Relaxed surfaces of Mn2SiO5 (C2/c)

Miller indices refer to the conventional cell with roughly a = 7.4 Å, b = 8.0 Å, c = 6.8 Å, beta = 118.0°. A slab's termination, or an adsorbate's site, needn't be the most stable one. Unless it was free, the lattice is the bulk crystal's, which may come from another functional.

A (001) slab (16 Mn, 40 O and 8 Si atoms), relaxed in r2SCAN:
64
Lattice="5.365 0 0 0.7382 10.7046 0 0 0 26.6289" pbc="T T F"
O 1.057 7.951 7.357
O 5.065 2.639 7.468
O 5.522 5.349 7.719
O 1.053 10.679 7.721
Mn 1.035 1.588 8.158
Mn 5.049 7.049 8.179
Si 5.351 3.93 8.403
Si 1.026 9.223 8.357
O 2.749 1.085 8.87
O 1.455 3.359 9.012
O 3.402 6.555 8.993
O 5.031 8.755 9.2
O 2.314 9.171 9.405
O 4.233 3.944 9.616
Mn 2.75 2.463 10.185
Mn 2.986 5.193 10.227
Mn 3.394 10.506 10.238
Mn 3.257 7.841 10.371
O 1.068 1.107 10.678
O 1.571 6.377 10.745
O 3.786 1.098 11.168
O 4.258 6.573 11.35
O 2.664 3.802 11.591
O 3.34 9.234 11.708
Si 5.298 1.114 11.786
Si 5.78 6.48 11.863
O 5.463 2.45 12.693
O 0.399 5.055 12.695
O 0.85 10.434 12.681
O 0.716 7.808 12.763
Mn 1.691 3.781 13.274
Mn 4.374 3.859 13.296
Mn 4.916 9.179 13.333
Mn 2.234 9.256 13.354
O 3.075 2.604 13.948
O 3.21 5.229 13.866
O 3.527 7.982 13.934
O 3.828 10.587 13.936
Si 3.254 1.219 14.843
Si 3.511 6.557 14.766
O 0.586 3.804 14.921
O 1.262 9.235 15.038
O 5.033 6.464 15.279
O 4.766 1.235 15.461
O 2.355 6.66 15.884
O 2.119 1.225 15.951
Mn 0.669 5.196 16.258
Mn 0.531 2.531 16.391
Mn 0.94 7.844 16.402
Mn 1.176 10.575 16.444
O 5.057 9.094 17.012
O 1.612 3.866 17.224
O 4.26 4.282 17.429
O 0.523 6.483 17.636
O 2.471 9.679 17.617
O 0.439 1.248 17.759
Si 3.94 9.107 18.226
Si 2.899 3.815 18.272
Mn 4.242 5.989 18.45
Mn 2.153 0.745 18.471
O 2.873 2.358 18.908
O 3.769 7.689 18.91
O 4.226 10.399 19.16
O 2.868 5.087 19.272

A (001) slab (8 Mn, 20 O and 4 Si atoms), relaxed in r2SCAN with the first 12 atoms held:
32
Lattice="5.365 0 0 -0.3691 5.3523 0 0 0 26.4121" pbc="T T F"
O 4.083 1.255 11.353
O 3.845 3.879 11.57
O 1.404 2.606 12.334
Si 3.858 5.323 12.334
O 0.301 0.083 13.098
O 2.936 0.026 13.314
Mn 1.409 1.51 13.877
Mn 1.225 4.186 13.877
O -0.118 2.993 14.44
O 2.517 2.936 14.657
O 1.414 0.414 15.421
Si 3.956 3.048 15.421
O 2.835 2.489 6.774
Mn 3.275 4.004 7.769
Mn 3.485 1.392 7.954
O 1.788 5.33 7.983
O 4.893 0.095 8.391
Si 0.986 0.054 9.121
O 3.658 2.757 9.265
O 1.158 1.469 9.936
O 0.837 4.117 10.086
Mn 2.528 2.599 10.841
Mn -0.156 2.696 10.791
O 3.927 4.464 16.173
O 4.036 1.729 16.348
Mn 0.195 0.35 17.021
Mn 2.899 0.393 16.973
O 1.421 4.353 17.622
O 1.527 1.682 17.807
Si 2.136 3.075 18.289
O 4.461 0.291 18.361
O 3.44 3.229 19.085

A (001) slab (8 Mn, 20 O and 4 Si atoms, net moment 2 μB), relaxed in r2SCAN with the first 12 atoms held:
32
Lattice="5.365 0 0 -0.3691 5.3523 0 0 0 26.4121" pbc="T T F"
O 4.083 1.255 11.353
O 3.845 3.879 11.57
O 1.404 2.606 12.334
Si 3.858 5.323 12.334
O 0.301 0.083 13.098
O 2.936 0.026 13.314
Mn 1.409 1.51 13.877
Mn 1.225 4.186 13.877
O -0.118 2.993 14.44
O 2.517 2.936 14.657
O 1.414 0.414 15.421
Si 3.956 3.048 15.421
O 2.854 2.474 6.756
Mn 3.288 4.001 7.741
Mn 3.495 1.388 7.947
O 1.798 5.326 7.982
O 4.903 0.092 8.38
Si 0.992 0.052 9.114
O 3.655 2.761 9.257
O 1.156 1.467 9.931
O 0.839 4.117 10.085
Mn 2.528 2.599 10.829
Mn -0.159 2.696 10.777
O 3.913 4.568 16.04
O 4.013 1.804 16.427
Mn 0.22 0.359 16.943
Mn 2.981 0.272 17.01
O 1.596 4.105 17.504
O 1.645 1.428 17.818
O 4.244 0.213 18.211
Si 2.164 2.876 18.413
O 3.16 2.964 19.544

A (100) slab (16 Mn, 40 O and 8 Si atoms), relaxed in r2SCAN:
64
Lattice="6.9504 0 0 0 7.8439 0 0 0 27.2885" pbc="T T F"
O 5.104 0.34 7.347
O 0.515 6.762 7.775
Mn 5.597 6.573 7.986
O 6.7 2.181 8.394
O 3.113 5.917 8.365
Si 5.418 1.264 8.646
O 5.531 4.799 8.603
O 2.041 3.247 8.841
Mn 3.715 4.176 8.828
Mn 0.276 3.812 8.945
Si 1.69 6.576 8.884
O 4.197 2.268 9.061
O 5.509 0.093 9.813
O 0.989 5.408 9.85
O 1.999 7.832 9.887
Mn 2.722 2.097 10.235
O 6.393 3.757 10.891
O 3.475 3.947 10.881
Mn 6.469 5.598 10.979
O 1.331 2.083 11.541
O 3.579 0.927 11.75
Mn 1.851 0.029 11.806
Mn 5.297 0.126 11.757
O 0.078 7.165 11.832
O 4.889 5.894 11.909
Si 0.121 2.971 12.142
Si 3.652 4.847 12.168
O 2.419 5.867 12.465
O 5.926 1.924 12.618
O 0.522 4.032 13.307
O 3.858 3.877 13.479
Mn 4.331 1.959 13.594
Mn 1.052 5.881 13.694
O 1.525 7.799 13.81
O 4.861 0.11 13.982
O 6.407 5.846 14.67
O 2.964 1.945 14.824
Si 1.731 0.925 15.12
Si 5.262 6.893 15.146
O 0.494 1.972 15.379
O 5.305 3.243 15.456
Mn 0.086 4.048 15.531
Mn 3.532 3.951 15.482
O 1.804 4.849 15.539
O 4.052 6.005 15.748
Mn 5.865 1.676 16.31
O 1.908 0.025 16.407
O 5.941 7.679 16.398
Mn 2.661 6.019 17.054
O 4.394 1.486 17.439
O 3.384 3.91 17.402
O 6.824 4.015 17.475
O 1.187 6.19 18.228
Mn 5.107 7.734 18.343
Si 3.693 2.654 18.405
O 3.342 7.169 18.447
Mn 1.668 0.254 18.461
Si 6.916 5.186 18.642
O 6.802 0.877 18.685
O 2.27 1.995 18.924
O 5.634 6.103 18.894
Mn 6.737 2.651 19.302
O 4.868 2.84 19.514
O 0.279 4.262 19.941

A (10-1) slab (16 Mn, 40 O and 8 Si atoms), relaxed in r2SCAN:
64
Lattice="7.4286 0 0 0 7.8439 0 0 0 26.4511" pbc="T T F"
O 6.873 1.362 7.298
O 4.41 2.844 7.628
Mn 6.231 2.967 7.767
O 1.916 3.92 8.065
O 5.163 7.52 8.264
Si 6.529 0.444 8.613
Mn 1.012 5.431 8.638
O 2.605 6.584 8.589
Si 3.233 3.215 8.702
O 6.652 4.547 8.675
O 0.307 7.262 9.002
Mn 4.35 6.154 9.078
O 4.015 4.363 9.627
O 2.792 2.009 9.715
O 6.373 1.591 9.798
Mn 1.914 7.519 10.113
Mn 5.759 4.09 10.413
O 1.549 5.573 10.644
O 5.555 6.096 10.597
O 3.699 7.794 11.091
O 0.002 3.622 11.236
Mn 3.127 1.772 11.536
O 1.191 0.566 11.603
Mn 6.829 1.845 11.625
O 4.96 3.067 11.747
Si 1.232 4.557 11.823
Si 4.931 6.978 11.81
O 2.439 3.524 12.201
O 6.107 0.16 12.278
O 4.48 5.999 13.01
O 0.803 5.431 13.116
Mn 0.374 7.661 13.18
O 3.625 1.509 13.336
Mn 4.053 3.739 13.271
O 7.376 2.077 13.441
O 5.75 4.082 14.173
O 1.988 7.446 14.25
Si 3.196 0.635 14.628
Si 6.925 3.056 14.641
O 6.896 6.989 14.704
O 3.237 4.488 14.848
Mn 5.028 5.767 14.826
Mn 1.3 5.694 14.915
O 4.425 7.544 15.215
O 0.729 3.872 15.36
O 2.878 1.651 15.808
O 6.301 2.174 15.854
Mn 6.097 0.168 16.038
Mn 2.514 3.597 16.338
O 5.483 5.513 16.653
O 1.635 5.931 16.736
O 0.413 0.441 16.824
Mn 0.077 2.232 17.373
O 4.121 3.34 17.45
Si 1.195 7.137 17.749
O 5.204 0.625 17.776
Mn 3.416 1.509 17.813
Si 5.327 4.366 17.838
O 1.822 2.662 17.862
O 6.693 3.598 18.187
O 2.512 7.842 18.386
Mn 5.625 6.889 18.684
O 0.017 6.766 18.824
O 4.984 5.284 19.153

A (22-1) slab (16 Mn, 40 O and 8 Si atoms), relaxed in r2SCAN with the first 22 atoms held:
64
Lattice="5.365 0 0 0.6408 12.368 0 0 0 24.9681" pbc="T T F"
O 2.994 3.649 11.034
O 0.578 10.047 10.97
Mn 2.683 0 11.148
Mn 0.32 6.184 11.148
O 5.427 2.321 11.326
O 3.012 8.718 11.262
O 0.315 4.704 12.328
Si 0.592 10.89 12.369
O 2.031 11.659 12.439
O 4.665 11.872 12.37
Mn 1.409 3.166 12.484
Mn 4.092 3.166 12.484
O 1.428 7.042 12.529
O 2.503 1.629 12.64
O 4.159 6.828 12.598
Si 2.868 7.811 12.599
O 2.756 4.012 13.642
O 5.812 9.982 13.706
Mn 2.498 0.149 13.82
Mn 5.501 6.333 13.82
O 5.189 2.683 13.934
O 2.881 8.653 13.998
O 1.47 6.657 7.092
O 4.159 6.212 7.384
O 3.116 0.286 7.456
Si 2.794 6.761 7.995
Mn 2.24 1.633 8.316
Mn 0.332 5.901 8.293
O 3.204 3.231 8.424
Mn 4.633 11.387 8.356
O 5.808 9.895 8.53
O 0.542 2.368 8.645
O 2.956 8.222 8.673
O 2.268 5.615 9.222
Si 3.308 4.318 9.582
O 3.496 10.603 9.609
Mn 1.77 9.307 9.748
O 4.781 5.061 9.754
Mn 4.482 9.031 9.842
O 1.41 0.503 9.906
O 4.082 0.634 9.873
Si 0.089 1.495 9.932
O 5.636 7.528 9.893
Si 2.811 4.922 14.991
O 4.313 5.558 15.028
O 1.592 5.981 15.008
Mn 1.513 9.417 15.136
O 3.092 11.115 15.081
O 3.323 1.275 15.22
Mn 4.176 9.522 15.225
Si 4.846 1.941 15.351
O 5.321 8.042 15.391
O 0.43 0.575 15.666
O 5.538 10.429 16.277
O 2.87 4.173 16.43
O 2.36 8.572 16.503
Mn 2.351 0.335 16.628
O 5.2 2.889 16.587
Mn 1.102 7.213 16.67
Mn 4.607 4.597 16.903
Si 5.843 11.877 16.934
O 3.889 0.143 17.584
O 5.641 5.912 17.574
O 1.84 11.892 17.789
